Relaxed structures: HfMn on amorphous SiO2

The learned potential PET-MAD made the oxide and the electrode by melting and quenching. DFT then relaxed the atoms toward forces of 0.1 eV/Å.

A periodic stack of oxide and electrode (Hf35Mn35O68Si34), relaxed in r2SCAN:
172
Lattice="10.5 0 0 0 10.5 0 0 0 24.0106" pbc="T T T"
O 4.981 10.023 0.257
O 7.583 10.194 0.267
Si 3.727 0.578 0.488
Si 3.664 6.439 0.553
O 9.021 3.174 0.692
Si 6.473 5.371 0.717
O 2.79 5.106 0.933
O 2.397 10.249 0.906
O 5.143 6.171 1.138
Si 10.407 7.352 1.118
O 3.069 7.777 1.209
O 0.394 5.822 1.345
O 0.936 3.15 1.422
O 9.673 0.779 1.513
O 3.889 1.727 1.62
O 8.873 7.406 1.597
Si 8.111 0.269 1.69
Si 10.008 2.394 1.745
Si 1.461 4.677 1.792
Si 2.207 8.97 1.859
O 7.471 5.25 2.006
O 0.702 8.438 2.022
O 7.334 1.635 2.103
Si 8.237 6.473 2.779
O 7.727 9.761 2.906
O 5.564 3.345 2.995
Si 4.32 2.247 3.086
O 9.806 2.545 3.346
O 2.74 9.425 3.336
Si 6.593 2.138 3.439
O 1.654 4.654 3.41
O 7.099 7.309 3.551
O 3.214 6.906 3.668
O 5.2 8.906 3.74
O 5.326 1.137 3.813
O 9.382 6.154 3.877
Si 6.818 8.848 3.903
O 3.181 2.715 4.095
Si 3.743 8.411 4.094
O 7.595 2.299 4.685
Si 2.032 3.721 4.769
Si 9.228 2.382 4.855
Si 2.45 6.635 5.09
O 0.899 6.92 5.32
Si 9.695 6.913 5.392
O 7.095 9.214 5.453
O 2.866 5.144 5.613
O 9.586 3.738 5.66
O 3.312 8.04 5.7
O 9.808 1.238 5.864
Mn 6.07 10.279 6.713
Hf 7.785 7.832 7.005
Hf 0.547 2.655 7.129
Hf 8.679 4.8 7.117
Hf 3.836 1.68 7.274
Hf 9.229 0.207 7.846
Hf 6.731 2.123 7.81
Hf 3.102 4.851 7.804
Hf 4.031 8.74 7.8
Mn 6.274 5.056 8.337
Hf 0.133 7.781 8.337
Mn 6.61 9.793 8.534
Mn 6.213 7.225 8.915
Mn 4.944 3.556 9.012
Mn 4.878 0.513 9.136
Mn 2.385 2.667 9.059
Mn 8.761 3.063 9.123
Mn 4.154 6.784 9.358
Hf 0.48 4.504 9.475
Hf 2.149 0.272 9.59
Mn 10.388 1.754 9.591
Hf 8.312 5.836 9.84
Mn 2.037 6.42 9.832
Mn 8.342 8.683 9.839
Mn 2.054 8.408 10.044
Mn 10.176 9.72 10.216
Mn 6.975 3.453 10.45
Mn 3.088 4.455 10.514
Hf 7.634 0.862 10.644
Hf 5.258 8.908 10.79
Hf 4.596 2.087 11.09
Hf 5.447 5.491 11.068
Hf 10.407 7.309 11.343
Mn 7.488 7.475 11.585
Mn 10.092 0.842 11.677
Hf 9.36 3.524 11.937
Hf 1.725 2.283 12.012
Mn 1.075 5.156 12.124
Hf 3.143 7.158 12.169
Mn 3.617 10.295 12.407
Mn 7.468 5.305 12.458
Mn 6.733 2.981 12.664
Mn 3.011 4.619 12.723
Hf 1.2 9.539 12.921
Hf 8.65 9.383 13.05
Mn 8.073 1.526 13.416
Mn 4.2 2.389 13.523
Mn 5.065 4.426 13.535
Hf 5.841 0.158 13.602
Mn 10.213 1.528 13.781
Hf 9.206 6.275 13.893
Hf 6.201 7.457 13.928
Mn 0.712 4.002 14.043
Mn 1.475 6.699 14.105
Mn 3.76 8.713 14.175
Mn 6.697 4.972 14.625
Mn 2.745 3.42 14.696
Hf 2.968 0.637 14.837
Hf 8.812 3.57 15.118
Mn 0.339 0.04 15.225
Hf 3.78 5.989 15.164
Mn 2.082 8.438 15.359
Hf 5.683 2.592 15.53
Hf 8.194 0.483 15.786
Hf 10.096 8.311 15.878
Mn 7.595 8.614 15.961
Hf 0.713 5.422 16.075
Hf 0.998 2.311 16.277
Hf 5.168 9.194 16.278
Hf 7.543 6.271 16.61
O 6.976 1.725 17.109
Si 7.272 8.59 18.212
O 9.056 2.209 18.451
Si 7.43 2.083 18.613
O 1.351 2.219 18.629
O 6.852 6.91 18.76
O 4.147 2.823 19.015
O 5.833 9.407 18.962
O 6.71 3.46 19.057
Si 10.335 2.267 19.404
O 1.104 5.821 19.358
Si 2.731 2.344 19.624
O 8.079 9.123 19.637
O 5.013 5.26 19.715
O 7.057 1.078 19.824
Si 5.298 3.675 19.825
Si 6.157 6.341 20.126
O 10.259 3.671 20.216
Si 6.808 10.007 20.179
O 2.976 0.959 20.404
O 10.316 0.996 20.359
Si 1.054 4.594 20.491
O 2.951 7.309 20.5
O 2.286 3.551 20.612
Si 1.419 6.885 20.604
O 7.234 5.524 21.038
O 0.511 8.153 20.966
O 5.467 7.484 21.05
O 5.328 3.237 21.39
O 1.168 5.664 21.713
Si 3.986 7.743 21.66
O 6.463 9.972 21.801
Si 2.885 0.233 21.852
Si 10.41 0.667 21.934
O 8.738 7.376 21.875
O 3.681 9.326 21.884
O 1.344 0.023 22.226
Si 9.953 8.358 22.198
O 7.788 2.869 22.264
Si 8.146 5.959 22.308
O 9.447 9.907 22.254
O 10.2 2.093 22.693
Si 6.237 2.98 22.706
O 9.276 4.831 22.679
O 3.42 1.207 23.028
O 3.768 6.807 22.968
Si 9.118 3.257 23.088
O 5.958 1.553 23.338
Si 6.278 10.484 23.353
O 7.231 6.245 23.595
O 0.097 7.863 23.6
O 6.043 4.018 23.93

A periodic stack of oxide and electrode (Hf35Mn35O68Si34), relaxed in r2SCAN:
172
Lattice="10.5 0 0 0 10.5 0 0 0 26.7179" pbc="T T T"
O 4.239 2.776 0.15
O 0.456 5.247 0.103
Si 7.402 8.725 0.124
O 2.363 7.052 0.351
O 6.94 7.213 0.488
O 5.329 5.088 0.931
Si 3.402 8.182 0.852
Si 5.077 3.531 1.288
O 9.235 3.572 1.253
O 6.551 2.841 1.376
Si 0.136 4.395 1.443
O 7.302 9.695 1.404
Si 5.896 6.493 1.492
O 4.636 7.498 1.648
O 1.449 3.478 1.681
O 2.629 9.172 1.845
Si 8.016 2.887 2.091
O 2.478 1.228 2.426
O 8.478 1.369 2.393
O 4.054 3.393 2.556
Si 2.517 2.816 2.704
O 10.415 5.353 2.724
Si 7.856 10.412 2.73
O 6.712 6.176 2.864
Si 2.386 10.233 3.014
O 7.747 3.734 3.448
O 8.941 9.418 3.371
O 0.956 9.955 3.69
O 6.638 0.144 3.776
Si 7.303 5.183 4.007
O 3.548 10.068 4.137
O 2.038 3.13 4.202
Si 10.232 5.936 4.221
O 0.113 7.5 4.154
Si 10.243 9.063 4.258
O 4.357 7.04 4.634
O 8.652 5.806 4.665
O 6.047 4.946 5.042
O 0.747 5.177 5.234
Si 6.478 10.455 5.372
Si 1.886 4.041 5.528
Si 4.661 5.646 5.486
O 6.19 8.846 5.633
Si 3.628 0.044 5.681
O 3.375 4.75 5.713
O 9.915 9.387 5.794
O 5.111 0.7 5.877
Si 4.838 8.016 5.861
O 7.803 0.458 6.122
O 2.35 0.845 6.111
O 3.697 9.034 6.474
Si 9.249 0.008 6.767
O 1.503 3.152 6.799
O 5.056 6.651 6.815
O 10.3 1.237 6.862
Si 1.426 1.532 7.375
O 8.951 9.816 8.2
Hf 2.943 9.084 8.734
Hf 5.651 6.604 8.902
Mn 2.001 0.999 9.55
Hf 0.032 2.888 9.631
Hf 0.094 9.914 9.619
Hf 6.873 3.652 9.749
Hf 4.5 1.032 9.769
Hf 7.392 9.462 9.786
Mn 2.367 5.229 9.888
Hf 9.616 6.21 10.141
Mn 4.717 4.796 10.333
Mn 3.807 7.249 10.314
Mn 1.512 7.27 10.441
Mn 4.908 9.054 10.587
Mn 8.703 1.141 10.985
Mn 6.587 1.211 11.032
Mn 0.851 4.691 11.252
Hf 2.805 2.948 11.415
Hf 6.777 6.471 11.657
Hf 2.313 9.5 11.65
Hf 8.782 3.6 12.029
Hf 9.48 8.782 12.037
Hf 0.365 1.363 12.222
Hf 3.243 5.817 12.392
Hf 5.859 3.432 12.541
Mn 6.611 9.163 12.459
Mn 0.953 7.131 12.553
Mn 9.475 6.142 12.696
Mn 4.751 8.323 12.653
Hf 4.496 0.6 13.012
Hf 7.859 0.712 13.42
Mn 7.839 7.991 13.814
Hf 0.631 4.253 13.882
Mn 8.018 5.458 14.03
Mn 0.435 9.813 14.019
Mn 1.947 0.999 14.334
Hf 5.372 6.229 14.434
Hf 3.555 3.391 14.466
Hf 2.818 8.601 14.579
Mn 7.745 3.185 14.775
Hf 10.445 7.185 14.941
Mn 5.952 1.853 15.089
Mn 2.552 5.972 15.069
Hf 5.735 9.36 15.226
Hf 9.992 1.822 15.533
Mn 8.809 9.371 15.504
Mn 3.695 0.877 15.675
Mn 7.514 7.062 15.855
Mn 6.391 4.416 16.036
Mn 7.67 0.578 16.129
Mn 0.613 9.536 16.105
Mn 1.261 4.994 16.321
Hf 9.149 4.859 16.446
Mn 2.214 2.946 16.528
Mn 4.721 7.314 16.616
Mn 4.887 2.809 16.663
Mn 1.378 0.835 16.996
Mn 3.322 9.771 16.991
Mn 7.232 8.814 17.193
Mn 5.827 0.664 17.309
Hf 3.851 5 17.295
Hf 2.06 7.517 17.362
Hf 7.424 2.686 17.61
Hf 9.424 7.67 17.748
Hf 9.415 0.165 18.031
Hf 6.686 6.176 18.017
Hf 0.641 2.929 18.274
Hf 3.668 1.441 18.488
Hf 5.013 8.906 18.537
Mn 1.716 10.012 18.681
O 8.546 5.643 18.96
O 10.31 7.246 19.767
Si 0.096 8.978 19.871
O 2.735 0.425 20.175
Si 9.435 5.979 20.272
O 1.06 2.49 20.546
O 0.06 4.846 20.62
Si 1.926 1.231 21.276
O 9.967 9.032 21.448
Si 0.25 3.541 21.531
O 8.512 6.213 21.575
O 9.307 2.979 21.855
O 3.042 2.052 22.133
O 0.895 0.554 22.326
O 6.776 2.629 22.378
O 6.345 7.398 22.55
O 8.714 0.57 22.61
O 3.537 7.097 22.644
Si 10.061 10.141 22.581
Si 8.298 2.101 22.744
O 1.136 3.695 22.876
Si 7.659 6.491 22.913
O 3.625 4.513 22.972
Si 2.672 3.223 23.175
Si 4.947 7.63 23.328
O 7.118 5.095 23.53
Si 6.812 3.537 23.776
Si 3.46 5.896 23.791
O 4.767 9.155 23.788
O 8.568 7.268 23.998
O 10.12 9.458 24.038
O 8.187 2.746 24.269
O 4.796 6.506 24.553
O 2.934 2.651 24.658
O 5.527 3.311 24.699
O 2.254 5.676 24.831
Si 9.596 8.179 24.863
O 4.765 0.82 25.202
Si 4.376 2.362 25.334
O 0.4 7.351 25.277
Si 4.955 9.738 25.286
O 6.459 9.367 25.708
Si 1.363 6.325 26.032
O 8.889 8.664 26.235
O 3.913 9.059 26.309

A periodic stack of oxide and electrode (Hf35Mn35O68Si34), relaxed in r2SCAN:
172
Lattice="10.5 0 0 0 10.5 0 0 0 27.4313" pbc="T T T"
O 5.308 2.063 0.294
Si 9.603 8.015 1.061
O 8.188 8.797 1.124
O 3.132 1.003 1.237
Si 6.714 9.418 1.299
Si 5.888 1.919 1.795
O 9.839 6.595 1.846
O 0.121 8.977 1.827
O 6.621 0.465 1.877
O 6.565 3.368 2.255
O 6.035 8.351 2.296
O 0.9 0.775 2.356
Si 2.409 1.274 2.677
O 1.877 6.324 2.849
O 4.674 2.204 2.922
O 4.241 4.918 2.994
Si 0.035 10.091 2.959
Si 0.274 6.142 3.128
O 2.001 2.751 3.244
Si 5.286 3.714 3.281
O 9.059 0.145 3.397
O 0.086 4.574 3.438
Si 3.25 6.06 3.685
O 4.056 7.465 3.657
O 3.021 0.297 3.845
Si 5.591 7.917 3.763
Si 0.767 3.308 4.187
O 0.667 9.504 4.326
O 9.954 2.366 4.433
O 10.283 6.978 4.434
O 6.397 6.724 4.56
Si 8.956 1.127 4.703
O 5.866 9.21 4.709
O 5.836 3.856 4.785
O 7.375 1.433 4.978
O 2.928 5.701 5.218
Si 3.275 0.269 5.445
O 4.548 1.319 5.6
O 1.513 3.591 5.59
Si 0.46 9.955 5.863
O 9.605 0.349 5.991
Si 6.138 1.346 6.036
Si 9.983 7.111 6.02
Si 6.846 6.734 6.137
O 1.801 0.346 6.191
O 8.367 7.202 6.217
O 3.852 9.434 6.223
Si 5.457 9.226 6.287
Si 5.609 4.003 6.383
Si 2.504 4.634 6.445
O 4.045 3.941 6.714
O 0.116 8.547 6.659
O 6.469 5.31 6.855
O 0.038 5.927 6.89
O 6.27 10.487 6.926
O 6.255 2.634 7.036
O 5.931 7.838 6.96
Hf 1.001 5.411 8.608
Mn 3.387 3.946 8.878
Hf 10.024 8.497 9.305
Hf 5.583 1.566 9.477
Mn 5.911 8.375 9.451
Hf 3.017 9.017 9.786
Hf 0.212 1.623 9.857
Hf 6.414 5.467 9.876
Mn 1.937 3.535 10.405
Hf 3.426 5.936 10.483
Mn 7.683 7.737 10.52
Mn 4.623 3.507 10.642
Mn 9.095 6.098 10.595
Mn 0.029 4.349 10.706
Mn 0.69 6.854 10.766
Mn 5.261 9.925 10.839
Hf 7.84 10.373 10.838
Mn 0.931 9.83 10.967
Hf 8.103 3.15 11.144
Hf 2.928 1.166 11.331
Mn 5.348 7.523 11.29
Mn 9.956 0.513 12.087
Mn 1.768 5.185 12.303
Mn 5.903 4.424 12.407
Mn 7.469 5.955 12.387
Hf 5.754 1.725 12.537
Hf 2.199 8.043 12.514
Hf 9.55 8.34 12.451
Mn 3.346 3.666 12.579
Hf 0.389 2.825 12.786
Mn 9.448 5.199 12.843
Mn 6.836 8.074 12.91
Hf 4.39 6.122 13.413
Hf 4.459 9.637 13.363
Mn 8.475 1.388 13.495
Mn 7.18 10.09 13.475
Mn 7.988 3.397 13.752
Mn 0.674 6.387 13.806
Hf 1.044 10.441 14.113
Mn 5.244 3.574 14.527
Hf 3.361 1.882 14.586
Mn 8.771 7.052 14.65
Hf 1.808 4.438 15.031
Mn 0.147 8.148 14.995
Hf 6.901 5.355 15.107
Mn 9.51 4.841 15.231
Hf 6.039 8.174 15.445
Hf 8.729 9.848 15.636
Hf 5.934 0.692 15.716
Hf 2.811 7.402 15.687
Hf 9.967 2.281 15.797
Mn 3.398 9.971 15.762
Mn 7.565 2.813 15.93
Mn 4.298 5.061 15.879
Mn 1.754 1.563 16.579
Mn 8.156 7.28 16.645
Hf 0.218 6.542 17.045
Mn 2.862 3.246 17.241
Hf 5.543 3.293 17.329
Hf 0.959 9.664 17.257
Mn 0.772 4.062 17.416
Mn 4.319 8.747 17.355
Mn 2.853 5.397 17.548
Hf 8.585 4.434 17.661
Hf 5.429 6.423 17.782
Hf 3.697 0.641 17.947
Hf 8.014 1.391 18.089
Hf 6.788 9.096 18.242
Hf 0.716 1.99 18.778
Hf 2.628 7.608 18.934
O 7.768 0.146 19.784
Si 0.566 9.688 19.916
O 7.086 8.413 20.608
O 0.644 0.829 20.711
O 1.935 9.108 20.878
O 9.74 9.192 20.866
Si 8.197 9.646 20.975
O 5.508 6.326 21.289
O 2.977 6.877 21.262
Si 5.933 7.874 21.633
O 4.587 8.827 21.654
O 3.571 4.371 21.937
Si 3 8.443 21.855
O 1.34 2.902 21.952
Si 4.096 5.888 21.978
Si 0.867 1.368 22.205
O 7.838 10.043 22.53
Si 2.272 3.908 22.804
O 6.566 7.908 23.126
O 1.885 0.515 23.201
O 10.131 1.164 23.291
O 1.433 5.224 23.273
O 2.674 8.393 23.438
O 4.239 6.35 23.543
Si 7.309 9.18 23.811
O 2.727 3.144 24.158
Si 0.7 0.483 24.375
Si 3.465 7.426 24.494
O 10.422 6.795 24.716
Si 1.145 5.732 24.8
O 8.485 8.611 24.765
O 6.255 9.998 24.751
O 0.373 9.534 25.003
Si 9.94 8.224 25.342
O 2.409 6.583 25.379
O 0.995 1.605 25.515
Si 1.891 2.973 25.544
O 4.398 8.293 25.471
O 1.011 4.356 25.697
Si 5.175 9.645 25.924
O 4.085 0.332 26.204
O 2.968 2.745 26.718
O 9.954 7.928 26.926
Si 3.837 1.515 27.305
O 5.96 9.375 27.307
